Relaxed crystal structures

ThFeSi (I41md), relaxed in PBE:
{"group": "I4_1md", "cell": {"a": 4.133, "c": 13.741}, "sites": [["Th", "4a", 0, 0, 0], ["Fe", "4a", 0, 0, 0.5904], ["Si", "4a", 0, 0, 0.4199]]}

ThFeP (I41md), relaxed in r2SCAN:
{"group": "I4_1md", "cell": {"a": 4.021, "c": 13.983}, "sites": [["Th", "4a", 0, 0, 0], ["Fe", "4a", 0, 0, 0.5889], ["P", "4a", 0, 0, 0.4218]]}

ThFeAl (I41md), relaxed in r2SCAN:
{"group": "I4_1md", "cell": {"a": 4.144, "c": 15.372}, "sites": [["Th", "4a", 0, 0, 0], ["Fe", "4a", 0, 0, 0.5783], ["Al", "4a", 0, 0, 0.415]]}

ThFeB (I41md), relaxed in r2SCAN:
{"group": "I4_1md", "cell": {"a": 3.963, "c": 12.662}, "sites": [["Th", "4a", 0, 0, 0], ["Fe", "4a", 0, 0, 0.5781], ["B", "4a", 0, 0, 0.4108]]}

ThFeGe (I41md), relaxed in r2SCAN:
{"group": "I4_1md", "cell": {"a": 4.197, "c": 14.393}, "sites": [["Th", "4a", 0, 0, 0], ["Fe", "4a", 0, 0, 0.591], ["Ge", "4a", 0, 0, 0.4209]]}

CeFeSi (I41md), relaxed in r2SCAN:
{"group": "I4_1md", "cell": {"a": 4.09, "c": 14.409}, "sites": [["Ce", "4a", 0, 0, 0], ["Fe", "4a", 0, 0, 0.5828], ["Si", "4a", 0, 0, 0.4167]]}

MnFeP (Pnma), relaxed in PBE:
{"group": "Pnma", "cell": {"a": 5.789, "b": 3.516, "c": 6.626}, "sites": [["Mn", "4c", 0.03, 0.25, 0.1727], ["Fe", "4c", 0.1475, 0.25, 0.5628], ["P", "4c", 0.269, 0.25, 0.8757]]}
